Relaxed point defects in BaMoO4 (I41/a)

Each is one defect in a periodic cell, named by the atoms that it adds and removes. Nearby atoms may have rearranged, and its site needn't be the most stable one. Unless it was free, the lattice is the bulk crystal's, which may come from another functional.

One interstitial Zn atom (Ba10Mo10O40Zn, charge +1, atomic moments summing to 0.9 μB), loosely relaxed in r2SCAN:
61
Lattice="8.4245 2.8082 -6.3792 -2.8082 8.4245 -6.3792 8.4245 2.8082 6.3792" pbc="T T T"
Zn 5.636 9.824 -10.52
O 7.638 11.061 -10.245
O 6.192 8.593 -9.034
O 5.023 11.023 -9.026
Ba 8.345 7.059 -8.068
Mo 5.607 9.804 -7.692
O 6.933 4.877 -7.015
O 9.946 9.117 -7.046
O 4.197 9.052 -6.895
O 7.019 10.554 -6.898
O 9.871 6.443 -5.865
O 1.221 7.729 -5.862
O 6.816 7.733 -5.86
O 9.998 11.895 -5.867
O 4.254 6.295 -5.796
O 12.732 13.31 -5.616
Mo -0.003 6.997 -4.85
Mo 11.227 6.999 -4.872
Ba 2.807 4.186 -4.792
Ba 8.449 4.476 -4.823
Mo 5.543 7.033 -4.834
Ba 8.465 9.761 -4.805
Ba 2.754 9.859 -4.806
Mo 11.226 12.61 -4.845
O 11.785 5.642 -3.884
O 10.66 8.349 -3.882
O 11.972 11.345 -3.86
O 4.885 2.62 -3.842
O 0.724 5.755 -3.848
O 6.282 5.757 -3.847
O 4.878 8.318 -3.821
O 6.339 11.296 -3.828
O 2.071 2.68 -2.611
O 3.522 5.701 -2.612
O 9.145 5.782 -2.554
O 13.301 8.222 -2.562
O 2.103 8.281 -2.647
O 7.741 8.335 -2.573
O 9.102 11.332 -2.638
Ba 5.68 4.135 -1.685
Mo 2.774 1.381 -1.635
Ba 11.213 4.158 -1.641
Mo 2.821 7.003 -1.641
Mo 8.405 7.044 -1.563
Mo 14.043 6.96 -1.571
Ba 5.61 9.809 -1.638
Ba 11.229 9.834 -1.636
O 4.075 2.077 -0.663
O 1.499 0.686 -0.609
O 7.09 6.317 -0.63
O 4.095 7.699 -0.613
O 12.815 6.22 -0.526
O 9.633 7.786 -0.517
O 7.218 3.444 0.511
O 4.164 4.749 0.524
O 9.772 4.893 0.576
O 6.936 9.096 0.74
Mo 8.482 4.156 1.538
Ba 5.568 6.731 1.561
O 7.74 5.432 2.523
O 6.287 2.862 3.801

One interstitial Zn atom (Ba28Mo28O112Zn, charge +2), relaxed in r2SCAN:
169
Lattice="0 -5.6163 -12.7584 -2.8082 14.0408 -6.3792 14.0408 -2.8082 6.3792" pbc="T T T"
Mo -0.005 7.047 -17.474
O 0.671 5.75 -16.487
O -0.703 8.351 -16.503
O 3.411 5.799 -15.41
Ba 5.302 4.274 -14.381
Mo 2.767 7.089 -14.375
Ba 0.022 -1.386 -14.346
Ba 0.008 4.204 -14.326
O 1.521 0.731 -13.366
O 1.488 6.392 -13.375
O -1.564 7.726 -13.402
O 4.113 7.699 -13.401
O 4.154 2.049 -13.349
O 7.113 6.355 -13.285
O 7.24 3.631 -12.249
O -1.507 4.882 -12.156
O 1.52 -2.06 -12.144
O 4.137 -0.726 -12.137
O 1.531 3.547 -12.12
O 4.121 4.914 -12.087
O 9.719 4.894 -12.117
O 1.498 9.169 -12.125
O -1.557 10.552 -12.11
Ba 5.634 -4.183 -11.153
Ba 0.001 1.399 -11.152
Ba -0.014 7.011 -11.172
Ba 0.033 -4.152 -11.114
Mo 2.823 -1.389 -11.148
Ba 5.602 1.399 -11.142
Mo 2.815 4.218 -11.107
Ba 5.564 7.101 -11.13
Mo 8.448 4.251 -11.026
O 3.485 -2.695 -10.155
O 9.155 -2.639 -10.228
O 2.147 -0.087 -10.162
O 7.779 -0.053 -10.224
O -2.124 8.53 -10.154
O 3.513 2.914 -10.134
O 9.115 2.919 -10.118
O 2.124 5.512 -10.125
O 7.724 5.527 -10.087
O 3.474 8.532 -10.145
O 6.401 2.981 -9.053
O -0.576 11.037 -9.073
O 4.905 -5.624 -8.95
O 6.338 -2.669 -8.986
O 11.903 -2.745 -8.953
O 4.971 -0.068 -8.961
O 10.588 -0.106 -8.987
O 0.694 2.898 -8.96
O 11.906 2.888 -8.973
O 10.462 5.446 -9.047
O -0.671 5.488 -8.971
O 4.975 5.54 -8.966
O 0.661 -2.692 -8.924
O 0.701 8.409 -8.926
O 6.3 8.543 -8.935
Ba 8.432 -4.161 -7.988
Mo 5.635 -1.391 -7.986
Mo 11.242 -1.414 -7.985
Ba 2.809 1.416 -7.966
Ba 8.438 1.353 -7.951
Mo 0.018 4.201 -7.972
Mo 5.676 4.229 -8.008
Mo 11.203 4.198 -8.012
Mo 0.037 9.758 -8.007
Ba -2.391 12.626 -8.033
Mo 11.216 -7.058 -7.914
Ba 2.783 -4.184 -7.939
Mo -0.005 -1.378 -7.941
Ba 2.857 6.997 -7.941
Ba 8.442 7.073 -7.922
Mo 5.623 9.84 -7.937
O 12.481 -6.333 -6.957
O 4.332 -2.085 -7.01
O 9.925 -2.057 -6.993
O 1.301 -0.69 -6.964
O 6.925 -0.733 -6.972
O 12.548 -0.75 -6.995
O 4.388 3.517 -7.028
O 9.922 3.514 -7.005
O 1.316 4.891 -6.986
O 6.96 4.905 -6.998
O -1.327 9.184 -7.03
O 1.309 10.47 -7.01
O 4.328 9.149 -6.948
O 9.946 -4.897 -5.811
O 6.949 -3.571 -5.769
O 12.55 -3.557 -5.762
O 4.315 0.738 -5.778
O 9.933 0.716 -5.758
O 1.279 2.132 -5.77
O 6.936 2.073 -5.776
O 1.311 7.68 -5.77
O 4.407 6.285 -5.727
O -1.307 6.353 -5.747
O 9.913 6.36 -5.714
O 6.948 7.734 -5.724
O -1.301 11.968 -5.711
Mo 5.627 -4.207 -4.773
Mo 11.231 -4.223 -4.79
Ba 2.876 -1.406 -4.832
Ba 8.422 -1.41 -4.763
Mo -0.002 1.399 -4.797
Mo 5.624 1.407 -4.792
Mo 11.238 1.397 -4.777
Ba 2.832 4.209 -4.805
Ba 8.434 4.179 -4.806
Mo 0.016 7.009 -4.771
Ba 2.765 9.84 -4.806
Ba 8.43 9.854 -4.787
Mo 5.656 7.043 -4.734
Mo 11.213 7.038 -4.726
O 11.888 -5.541 -3.804
O 4.987 -2.884 -3.793
O 10.551 -2.923 -3.803
O 0.679 0.071 -3.846
O 6.267 0.102 -3.787
O 11.918 0.097 -3.788
O 4.944 2.707 -3.8
O 10.561 2.707 -3.796
O 0.692 5.704 -3.783
O -0.638 8.328 -3.785
O 4.921 8.356 -3.804
O 6.409 5.829 -3.672
O 10.508 8.306 -3.69
O 6.335 11.356 -3.699
O 13.352 -2.904 -2.567
O 9.098 0.12 -2.577
O 2.159 2.718 -2.583
O 7.754 2.729 -2.574
O 3.502 5.725 -2.597
O 9.143 5.725 -2.594
O 7.756 -2.892 -2.538
O 3.385 0.044 -2.512
O 2.201 8.361 -2.541
O 7.644 8.396 -2.47
O 9.089 11.029 -2.269
Ba 5.629 -1.394 -1.564
Ba 11.218 -1.395 -1.598
Mo 2.804 1.426 -1.565
Mo 8.426 1.422 -1.585
Ba 5.594 4.179 -1.599
Ba 11.283 4.156 -1.599
Mo 2.835 7.012 -1.585
Mo 8.405 6.973 -1.632
Zn 8.545 9.642 -1.021
O 9.64 7.888 -0.665
O 12.736 -4.86 -0.565
O 9.741 -3.528 -0.573
O 7.124 0.741 -0.6
O 12.753 0.727 -0.595
O 1.477 0.807 -0.563
O 4.137 2.069 -0.602
O 9.731 2.089 -0.588
O 7.186 6.284 -0.6
O 9.709 4.988 0.506
O 12.72 -2.075 0.61
O 7.137 3.564 0.589
O 7.156 -2.091 0.657
O 4.099 -0.722 0.655
O 9.746 -0.745 0.653
Mo 8.451 4.263 1.54
Ba 11.249 1.399 1.588
Ba 11.282 6.994 1.595
Mo 8.447 -1.405 1.65
O 7.769 -0.079 2.607
O 13.325 -0.193 2.656
O 10.578 -0.223 3.771

One interstitial Be atom (Ba10BeMo10O40, charge +2), loosely relaxed in r2SCAN:
61
Lattice="8.4245 2.8082 -6.3792 -2.8082 8.4245 -6.3792 8.4245 2.8082 6.3792" pbc="T T T"
O 7.744 11.135 -10.203
O 6.167 8.509 -9.07
Ba 8.441 7.032 -7.951
Mo 5.65 9.844 -8.032
O 7.038 10.424 -7.103
O 6.897 4.885 -7.005
O 4.353 9.233 -7
O 10.293 9.437 -6.432
O 9.984 6.21 -5.787
O 4.302 6.319 -5.759
O 1.352 7.672 -5.751
O 6.939 7.65 -5.76
O 9.766 12.165 -5.813
O 12.464 13.158 -5.744
Be 11.148 9.296 -5.012
Ba 8.355 4.122 -4.837
Ba 2.762 4.172 -4.804
Mo 0.003 7.025 -4.81
Mo 5.625 6.968 -4.783
Ba 2.86 9.791 -4.767
Mo 11.164 12.428 -4.826
Ba 8.128 9.931 -4.748
Mo 10.982 6.877 -4.532
O 11.685 10.695 -4.355
O 6.273 5.65 -3.779
O 0.616 5.694 -3.813
O 11.99 5.665 -3.786
O 4.958 8.268 -3.791
O 10.297 8.493 -3.85
O 6.121 11.316 -3.807
O 5.093 2.333 -3.581
O 9.458 6.078 -3.055
O 2.177 2.701 -2.568
O 7.797 2.784 -2.565
O 7.67 8.408 -2.564
O 13.346 8.354 -2.624
O 9.108 11.32 -2.588
O 2.164 8.262 -2.462
O 3.271 5.562 -2.417
Mo 8.55 7.096 -1.813
Ba 11.19 4.211 -1.651
Mo 2.847 1.396 -1.577
Ba 5.573 4.169 -1.59
Mo 13.992 7.048 -1.615
Ba 5.593 9.906 -1.591
Ba 11.283 9.896 -1.581
Mo 2.926 7.016 -1.497
O 7.414 6.154 -0.873
O 4.433 7.579 -0.806
O 9.767 7.743 -0.724
O 1.529 0.727 -0.604
O 4.149 2.064 -0.575
O 12.673 6.391 -0.637
O 7.141 9.168 0.548
O 9.713 4.794 0.592
O 6.966 3.705 0.666
O 3.744 5.183 0.997
Ba 5.889 6.967 1.501
Mo 8.369 4.25 1.598
O 7.858 5.601 2.617
O 6.234 2.92 3.796

One interstitial Be atom (Ba10BeMo10O40, charge -2), loosely relaxed in r2SCAN:
61
Lattice="8.4245 2.8082 -6.3792 -2.8082 8.4245 -6.3792 8.4245 2.8082 6.3792" pbc="T T T"
O 7.747 11.16 -10.192
O 6.335 8.531 -8.922
Ba 8.571 7.152 -7.881
Mo 5.587 9.81 -7.943
O 6.943 4.942 -6.954
O 4.275 9.125 -6.972
O 6.876 10.514 -6.951
O 10.177 9.124 -6.934
O 4.281 6.261 -5.883
O 1.282 7.702 -5.852
O 6.807 7.763 -5.852
Be 11.434 9.158 -5.899
O 12.512 13.335 -5.818
O 9.884 11.982 -5.628
O 9.633 6.475 -5.396
Mo 5.545 6.995 -4.872
Ba 2.815 4.18 -4.811
Ba 8.389 4.177 -4.764
Mo -0.001 7.052 -4.813
Ba 8.439 9.767 -4.82
Ba 2.72 9.925 -4.799
Mo 11.248 12.686 -4.75
Mo 11.119 6.988 -4.556
O 10.943 8.996 -4.348
O 6.33 5.766 -3.86
O 4.795 8.251 -3.85
O 4.984 2.802 -3.798
O 0.715 5.76 -3.825
O 6.278 11.274 -3.723
O 12.022 11.525 -3.674
O 12.012 5.777 -3.583
O 3.638 5.696 -2.805
O 2.046 8.519 -2.659
O 2.116 2.7 -2.579
O 7.801 8.326 -2.615
O 9.088 11.307 -2.626
O 7.73 2.706 -2.53
O 13.389 8.291 -2.547
O 9.007 5.505 -2.448
Mo 2.88 7.091 -1.966
Ba 11.189 9.743 -1.752
Mo 2.797 1.367 -1.617
Mo 8.429 6.971 -1.631
Mo 14.1 7.004 -1.562
Ba 5.478 9.521 -1.555
Ba 11.247 4.194 -1.543
Ba 5.539 4.301 -1.539
O 4.116 2.059 -0.668
O 7.031 6.458 -0.656
O 1.518 0.717 -0.585
O 12.821 6.285 -0.564
O 9.75 7.617 -0.645
O 3.88 7.518 -0.29
O 3.971 4.989 0.577
O 7.088 9.161 0.628
O 7.099 3.594 0.693
O 9.718 4.852 0.697
Mo 8.427 4.189 1.708
Ba 5.648 6.99 1.679
O 7.795 5.523 2.691
O 6.414 2.927 3.828

One interstitial Be atom (Ba10BeMo10O40, charge -1, atomic moments summing to 0.9 μB), loosely relaxed in r2SCAN:
61
Lattice="8.4245 2.8082 -6.3792 -2.8082 8.4245 -6.3792 8.4245 2.8082 6.3792" pbc="T T T"
O 7.741 11.167 -10.211
O 6.319 8.55 -8.946
Mo 5.596 9.831 -7.957
Ba 8.515 7.129 -7.904
O 6.918 4.942 -6.955
O 4.283 9.148 -6.984
O 6.891 10.514 -6.963
O 10.131 9.106 -6.905
Be 11.389 9.118 -5.869
O 4.292 6.298 -5.819
O 1.296 7.715 -5.831
O 6.838 7.745 -5.789
O 12.508 13.31 -5.82
O 9.863 11.988 -5.657
O 9.764 6.292 -5.593
Ba 2.811 4.181 -4.797
Ba 8.356 4.156 -4.78
Mo 5.568 6.997 -4.805
Mo 0.011 7.051 -4.808
Ba 8.39 9.831 -4.808
Ba 2.779 9.882 -4.781
Mo 11.233 12.664 -4.765
Mo 11.152 6.91 -4.671
O 10.828 8.814 -4.311
O 4.987 2.782 -3.807
O 6.334 5.745 -3.81
O 0.74 5.796 -3.786
O 4.842 8.269 -3.785
O 6.269 11.305 -3.733
O 11.983 11.461 -3.711
O 12.05 5.798 -3.607
O 3.632 5.718 -2.765
O 2.12 2.7 -2.556
O 9.135 5.728 -2.604
O 7.8 8.338 -2.598
O 13.381 8.336 -2.551
O 2.06 8.518 -2.606
O 9.104 11.333 -2.608
O 7.743 2.739 -2.533
Mo 2.848 7.074 -1.901
Ba 11.222 9.808 -1.684
Mo 2.776 1.363 -1.589
Ba 5.538 4.243 -1.556
Ba 11.232 4.207 -1.557
Mo 8.426 7.008 -1.606
Mo 14.074 7.029 -1.575
Ba 5.512 9.643 -1.552
O 1.47 0.661 -0.62
O 4.066 2.048 -0.59
O 12.785 6.314 -0.587
O 7.095 6.359 -0.632
O 9.748 7.672 -0.626
O 3.853 7.488 -0.26
O 3.953 4.973 0.529
O 7.13 9.122 0.617
O 7.08 3.591 0.689
O 9.703 4.861 0.659
Mo 8.414 4.208 1.681
Ba 5.677 7.006 1.661
O 7.796 5.546 2.664
O 6.395 2.953 3.817

One interstitial Be atom (Ba10BeMo10O40, charge +1, atomic moments summing to 0.9 μB), loosely relaxed in r2SCAN:
61
Lattice="8.4245 2.8082 -6.3792 -2.8082 8.4245 -6.3792 8.4245 2.8082 6.3792" pbc="T T T"
O 7.783 11.163 -10.213
O 6.234 8.568 -9.01
Ba 8.433 7.026 -7.97
Mo 5.621 9.859 -7.969
O 6.924 4.875 -7.005
O 4.297 9.176 -7.015
O 6.962 10.478 -6.989
O 10.278 9.543 -6.469
O 4.265 6.345 -5.761
O 9.881 6.268 -5.83
O 6.916 7.634 -5.773
O 1.357 7.687 -5.789
O 9.718 12.256 -5.763
O 12.431 13.225 -5.76
Be 11.249 9.339 -5.069
Ba 2.807 4.174 -4.803
Ba 8.36 4.173 -4.802
Mo 11.158 6.871 -4.765
Mo 0.02 7.048 -4.825
Mo 5.594 6.982 -4.787
Ba 2.838 9.792 -4.772
Mo 11.146 12.501 -4.81
Ba 8.21 9.835 -4.713
O 11.682 10.779 -4.357
O 10.455 8.466 -3.963
O 6.197 5.65 -3.781
O 0.618 5.694 -3.85
O 12.061 5.734 -3.755
O 4.955 8.305 -3.803
O 6.258 11.358 -3.806
O 5.092 2.413 -3.56
O 9.167 5.811 -2.746
O 2.174 2.706 -2.59
O 7.688 8.333 -2.554
O 13.437 8.403 -2.623
O 9.147 11.343 -2.556
O 7.778 2.775 -2.537
O 2.154 8.291 -2.507
O 3.272 5.606 -2.431
Ba 11.186 4.254 -1.659
Mo 8.459 7.022 -1.657
Mo 2.849 1.426 -1.574
Mo 14.039 7.055 -1.649
Ba 11.256 9.785 -1.633
Ba 5.631 9.94 -1.613
Ba 5.55 4.246 -1.513
Mo 2.933 7.072 -1.516
O 4.426 7.689 -0.846
O 12.7 6.428 -0.679
O 9.76 7.689 -0.659
O 1.532 0.752 -0.61
O 7.236 6.242 -0.646
O 4.097 2.146 -0.534
O 7.137 9.229 0.538
O 7.052 3.581 0.643
O 9.693 4.883 0.568
O 3.884 5.385 0.798
Mo 8.403 4.236 1.583
Ba 5.884 7.054 1.551
O 7.816 5.548 2.614
O 6.306 2.931 3.769

One interstitial Be atom (Ba28BeMo28O112, atomic moments summing to 1.8 μB), relaxed in r2SCAN:
169
Lattice="0 -5.6163 -12.7584 -2.8082 14.0408 -6.3792 14.0408 -2.8082 6.3792" pbc="T T T"
O 0.65 5.713 -16.565
O -0.662 8.34 -16.578
O -2.084 5.742 -15.359
O 3.447 5.739 -15.342
Ba 0.011 4.207 -14.342
Ba 5.596 4.254 -14.341
Mo 2.783 7.029 -14.33
O 1.524 0.73 -13.377
O 4.126 2.086 -13.404
O 7.123 6.36 -13.368
O -1.514 7.691 -13.354
O 4.098 7.696 -13.353
O 1.495 6.331 -13.338
O 4.094 -0.729 -12.173
O -1.51 4.889 -12.172
O 9.694 4.919 -12.215
O 1.483 9.152 -12.155
O 1.505 -2.096 -12.135
O 1.502 3.54 -12.135
O 7.083 3.557 -12.082
O 4.095 4.897 -12.128
O -1.573 10.533 -12.109
Ba 5.535 -4.286 -11.161
Ba -0.012 -4.218 -11.181
Mo 2.813 -1.408 -11.162
Ba 0.012 1.407 -11.162
Ba 5.571 1.43 -11.211
Mo 8.429 4.25 -11.167
Ba -0.013 7.009 -11.151
Ba 5.619 7.026 -11.156
Mo 8.352 -1.53 -11.097
Ba 11.296 1.377 -11.117
Mo 2.794 4.224 -11.137
O 8.018 0.363 -10.749
O 3.503 -2.694 -10.157
O 2.149 -0.096 -10.176
O 3.473 2.921 -10.151
O 7.777 5.575 -10.189
O -2.097 8.515 -10.175
O 3.472 8.527 -10.184
O 9.184 3.031 -10.137
O 2.111 5.524 -10.149
O 9.257 -2.624 -10.031
O 0.674 -2.699 -8.975
O 6.371 -2.668 -9.037
O 11.983 -2.697 -8.953
O 5.02 -0.088 -8.995
O 6.294 2.923 -8.991
O -0.684 5.515 -8.95
O 4.929 5.517 -8.97
O 10.59 5.541 -8.96
O 0.675 8.528 -8.96
O 6.291 8.532 -8.964
O -0.702 11.13 -8.971
O 4.901 -5.701 -8.921
O 10.583 -0.096 -8.943
O 0.679 2.91 -8.95
Ba 8.421 1.392 -8.091
Mo 11.242 -7.002 -7.968
Ba 2.759 -4.207 -7.959
Ba 8.44 -4.224 -7.96
Mo 0 -1.399 -7.98
Mo 5.644 -1.419 -8.01
Mo 11.257 -1.415 -7.969
Ba 2.819 1.392 -7.973
Mo 0.007 4.22 -7.965
Mo 5.613 4.211 -7.988
Mo 11.239 4.214 -7.988
Ba 2.815 7.029 -7.963
Ba 8.433 7.028 -7.971
Mo -0.019 9.828 -7.983
Mo 5.607 9.839 -7.986
O 12.536 -6.312 -6.977
O 4.332 -2.099 -7.035
O 9.965 -2.107 -6.976
O 1.314 -0.735 -6.997
O 6.951 -0.747 -7.026
O 12.543 -0.726 -6.97
O 4.316 3.522 -6.998
O 9.923 3.51 -7.033
O 1.308 4.9 -6.975
O 6.913 4.892 -6.999
O -1.328 9.155 -6.996
O 4.304 9.167 -6.992
O 1.275 10.512 -6.988
O 9.938 -4.888 -5.759
O 6.895 -3.53 -5.791
O 12.549 -3.528 -5.762
O 4.312 0.704 -5.782
O 9.913 0.738 -5.809
O 6.917 2.038 -5.835
O 4.353 6.322 -5.752
O 9.94 6.294 -5.793
O -1.309 6.368 -5.753
O 1.308 7.7 -5.777
O 6.913 7.741 -5.787
O -1.35 11.948 -5.768
O 1.335 2.052 -5.745
Mo 5.601 -4.213 -4.794
Mo 11.242 -4.202 -4.776
Ba 2.804 -1.413 -4.793
Ba 8.438 -1.405 -4.802
Mo 0.022 1.388 -4.761
Mo 5.625 1.392 -4.813
Mo 11.223 1.394 -4.816
Ba 2.825 4.198 -4.79
Ba 8.415 4.153 -4.832
Mo 0.018 7.015 -4.777
Mo 11.189 6.989 -4.753
Mo 5.635 7.053 -4.775
Ba 2.793 9.848 -4.793
Ba 8.409 9.897 -4.805
Mo -0.03 12.625 -4.799
O 11.923 -5.496 -3.78
O 4.921 -2.912 -3.805
O 10.558 -2.902 -3.789
O 0.668 0.06 -3.778
O 6.306 0.099 -3.816
O 11.897 0.086 -3.828
O -0.657 2.696 -3.782
O 4.986 2.719 -3.827
O 10.553 2.69 -3.816
O 0.703 5.702 -3.807
O -0.639 8.317 -3.773
O 4.92 8.352 -3.813
O 6.266 11.37 -3.785
O 6.378 5.811 -3.741
O 10.442 8.248 -3.732
O 9.23 5.727 -2.8
O 7.729 -2.917 -2.612
O 13.372 -2.896 -2.584
O 3.502 0.092 -2.608
O 9.095 0.091 -2.591
O 2.129 2.681 -2.603
O 7.769 2.718 -2.565
O 3.506 5.702 -2.599
O 2.133 8.308 -2.611
O 7.684 8.497 -2.609
Mo 8.432 7.042 -1.909
Ba 5.615 -1.41 -1.617
Ba 11.242 -1.383 -1.599
Mo 2.796 1.375 -1.612
Mo 8.42 1.389 -1.592
Ba 0.026 4.21 -1.589
Ba 5.657 4.218 -1.572
Ba 11.182 4.201 -1.587
Mo 2.821 7.011 -1.623
Ba 11.17 9.754 -1.577
O 12.738 -4.878 -0.608
O 9.712 -3.504 -0.625
O 1.488 0.686 -0.636
O 7.103 0.724 -0.615
O 12.748 0.738 -0.591
O 9.72 2.043 -0.587
O 4.083 2.065 -0.612
O 7.311 6.232 -0.601
O 9.451 7.445 -0.33
O 9.543 4.923 0.459
Be 8.565 6.27 0.455
O 7.1 -2.054 0.611
O 12.764 -2.067 0.605
O 4.075 -0.767 0.568
O 9.723 -0.72 0.611
O 6.977 3.451 0.753
Mo 8.406 -1.373 1.596
Ba 11.257 1.411 1.612
O 7.733 -0.061 2.579
O 11.932 -2.677 3.796
O 10.564 -0.088 3.796

One interstitial Cl atom (Ba10ClMo10O40, charge -1), loosely relaxed in r2SCAN:
61
Lattice="8.4245 2.8082 -6.3792 -2.8082 8.4245 -6.3792 8.4245 2.8082 6.3792" pbc="T T T"
O 7.924 11.108 -10.011
O 6.322 8.575 -8.878
Cl 10.996 12.032 -8.111
Ba 8.548 7.063 -7.961
Mo 5.627 9.878 -7.912
O 9.877 9.381 -7.154
O 4.264 9.229 -6.989
O 6.954 4.99 -6.939
O 6.877 10.545 -6.854
O 4.421 6.453 -5.86
O 1.172 7.657 -5.855
O 9.981 6.366 -5.741
O 7.102 7.659 -5.747
O 12.437 13.36 -5.69
O 9.716 12.2 -5.468
Ba 8.41 4.221 -4.783
Mo -0.059 7.008 -4.763
Mo 5.69 7.116 -4.824
Ba 8.458 9.869 -4.755
Ba 2.893 4.341 -4.691
Mo 11.236 7 -4.664
Ba 2.742 9.757 -4.736
Mo 11.168 12.734 -4.626
O 0.466 5.504 -3.993
O 5.118 8.551 -3.975
O 11.876 11.342 -3.774
O 11.843 5.665 -3.678
O 6.176 5.816 -3.717
O 10.501 8.296 -3.7
O 6.345 11.367 -3.676
O 5.027 2.821 -3.577
O 2.728 7.025 -3.504
O 2.055 2.554 -2.67
O 8.992 5.757 -2.615
O 7.837 2.779 -2.545
O 7.752 8.431 -2.48
O 13.352 8.517 -2.533
O 9.135 11.308 -2.52
O 3.213 4.88 -2.035
Mo 2.933 6.619 -1.79
Mo 2.784 1.384 -1.577
Mo 8.454 7.087 -1.57
Mo 14.079 7.188 -1.608
Ba 5.546 9.835 -1.586
Ba 11.229 9.867 -1.57
Ba 5.71 4.292 -1.411
Ba 11.012 4.352 -1.415
O 4.463 7.136 -1.01
O 12.788 6.444 -0.65
O 1.471 0.742 -0.573
O 4.056 2.124 -0.583
O 9.849 7.659 -0.648
O 7.242 6.439 -0.473
O 7.148 3.534 0.741
O 6.91 9.365 0.713
O 4.18 4.868 0.839
O 9.652 4.992 0.775
Ba 5.627 7.094 1.625
Mo 8.397 4.249 1.774
O 7.667 5.558 2.719
O 6.382 3.23 3.656

One interstitial Cl atom (Ba28ClMo28O112, charge +1), relaxed in r2SCAN:
169
Lattice="0 -5.6163 -12.7584 -2.8082 14.0408 -6.3792 14.0408 -2.8082 6.3792" pbc="T T T"
Mo -0.038 7.026 -17.546
O 0.611 5.703 -16.568
O -0.706 8.329 -16.555
O 3.446 5.721 -15.361
Ba -0.001 -1.391 -14.351
Mo 2.78 7.026 -14.369
Ba -0.009 4.206 -14.333
O 1.506 0.744 -13.383
O 4.093 2.111 -13.407
O 1.489 6.345 -13.37
O -1.526 7.716 -13.396
O 4.091 7.701 -13.389
O 7.131 6.355 -13.347
O 9.655 5.097 -12.329
O 1.522 -2.052 -12.154
O 4.155 -0.735 -12.157
O 7.101 3.662 -12.192
O 1.494 9.158 -12.163
O -1.506 10.521 -12.154
O 1.494 3.556 -12.142
O -1.501 4.882 -12.124
O 4.108 4.888 -12.147
Mo 8.408 4.414 -11.311
Ba 0.023 -4.148 -11.171
Mo 2.838 -1.397 -11.17
Ba 0.017 1.401 -11.159
Ba 5.432 1.473 -11.182
Mo 2.789 4.248 -11.156
Ba -0.012 7.038 -11.182
Ba 5.563 7.072 -11.173
Cl 8.417 1.393 -10.534
O 9.092 -2.856 -10.288
O 7.592 -0.306 -10.349
O 9.248 3.105 -10.314
O 7.769 5.67 -10.279
O 3.499 -2.702 -10.178
O 2.19 -0.075 -10.19
O 2.127 5.569 -10.188
O -2.136 8.533 -10.182
O 3.467 8.532 -10.174
O 3.455 2.958 -10.14
O 4.9 -5.717 -8.978
O 0.686 -2.685 -8.961
O 6.337 -2.671 -9.018
O 11.879 -2.708 -8.966
O 4.971 -0.071 -8.958
O 0.719 2.915 -8.973
O -0.657 5.514 -8.985
O 4.976 5.529 -8.962
O 10.514 5.492 -9.008
O 0.697 8.528 -8.997
O 6.286 8.531 -8.955
O -0.672 11.128 -8.994
O 10.524 -0.115 -8.939
O 6.337 2.941 -8.948
O 11.88 2.891 -8.949
Mo 11.246 -7.007 -7.961
Ba 2.799 -4.198 -7.975
Ba 8.431 -4.235 -7.974
Mo 0.008 -1.387 -7.964
Mo 5.642 -1.398 -7.998
Mo 11.221 -1.411 -7.955
Ba 2.819 1.415 -7.951
Mo 0.018 4.21 -7.994
Mo 5.638 4.229 -7.956
Mo 11.21 4.218 -7.99
Ba 2.821 7.02 -7.971
Ba 8.426 7.061 -7.964
Mo 0.009 9.823 -8.013
Mo 5.613 9.827 -7.955
Ba 8.433 1.418 -7.642
O 12.533 -6.283 -6.985
O 4.339 -2.085 -7.022
O 9.91 -2.091 -6.976
O 1.315 -0.712 -6.98
O 6.93 -0.734 -6.973
O 12.53 -0.731 -6.974
O 4.333 3.54 -6.978
O 9.927 3.554 -6.959
O 1.308 4.895 -6.995
O 6.948 4.904 -6.973
O -1.292 9.134 -7.026
O 4.315 9.142 -6.965
O 1.294 10.497 -7.002
O 9.927 -4.879 -5.758
O 6.918 -3.553 -5.784
O 12.532 -3.515 -5.77
O 1.31 2.082 -5.774
O -1.296 6.348 -5.765
O 4.33 6.328 -5.78
O 9.933 6.361 -5.779
O 1.317 7.678 -5.77
O 6.922 7.705 -5.76
O -1.35 11.976 -5.779
O 4.325 0.737 -5.743
O 9.978 0.659 -5.671
O 6.894 2.143 -5.659
Mo 5.606 -4.211 -4.793
Mo 11.235 -4.197 -4.778
Ba 2.824 -1.401 -4.796
Mo 0.017 1.397 -4.778
Ba 2.807 4.204 -4.792
Mo 0.022 6.995 -4.779
Mo 5.614 7.025 -4.783
Mo 11.233 7.036 -4.786
Ba 2.787 9.836 -4.798
Ba 8.424 9.839 -4.767
Ba 8.411 -1.446 -4.744
Mo 5.592 1.407 -4.709
Mo 11.275 1.397 -4.714
Ba 8.443 4.267 -4.733
O 11.925 -5.489 -3.786
O 4.941 -2.898 -3.81
O 10.558 -2.898 -3.784
O 0.7 0.086 -3.804
O 6.287 0.09 -3.759
O -0.651 2.694 -3.778
O 10.57 2.713 -3.768
O 0.685 5.68 -3.802
O 6.299 5.732 -3.782
O -0.643 8.291 -3.77
O 4.921 8.326 -3.802
O 10.547 8.328 -3.79
O 6.293 11.341 -3.797
O 11.99 0.127 -3.714
O 4.874 2.68 -3.715
O 7.738 -2.911 -2.562
O 13.382 -2.891 -2.576
O 3.482 0.103 -2.587
O 9.133 0.128 -2.58
O 2.116 2.71 -2.581
O 7.726 2.687 -2.584
O 3.477 5.728 -2.611
O 2.101 8.327 -2.62
O 9.117 5.734 -2.531
O 7.74 8.334 -2.543
Ba 5.601 -1.418 -1.591
Ba 11.234 -1.412 -1.579
Mo 2.805 1.409 -1.6
Mo 8.418 1.401 -1.58
Ba 5.597 4.23 -1.618
Ba 11.279 4.189 -1.621
Mo 2.793 7.033 -1.633
Mo 8.424 7.037 -1.553
Ba 11.254 9.83 -1.627
Ba 5.579 9.868 -1.634
O 12.744 -4.871 -0.597
O 9.729 -3.539 -0.592
O 1.504 0.73 -0.607
O 7.129 0.665 -0.618
O 12.757 0.724 -0.624
O 4.101 2.087 -0.602
O 9.707 2.1 -0.573
O 7.128 6.347 -0.557
O 9.715 7.726 -0.55
O 7.205 3.321 0.405
O 7.116 -2.089 0.607
O 12.742 -2.072 0.62
O 4.083 -0.74 0.605
O 9.717 -0.715 0.608
O 9.754 4.782 0.563
Mo 8.452 4.004 1.424
Mo 8.415 -1.402 1.592
Ba 11.3 1.348 1.583
Ba 5.587 1.355 1.578
Ba 11.41 6.971 1.582
O 7.72 -0.113 2.589
O 11.932 -2.687 3.806
O 10.556 -0.111 3.791
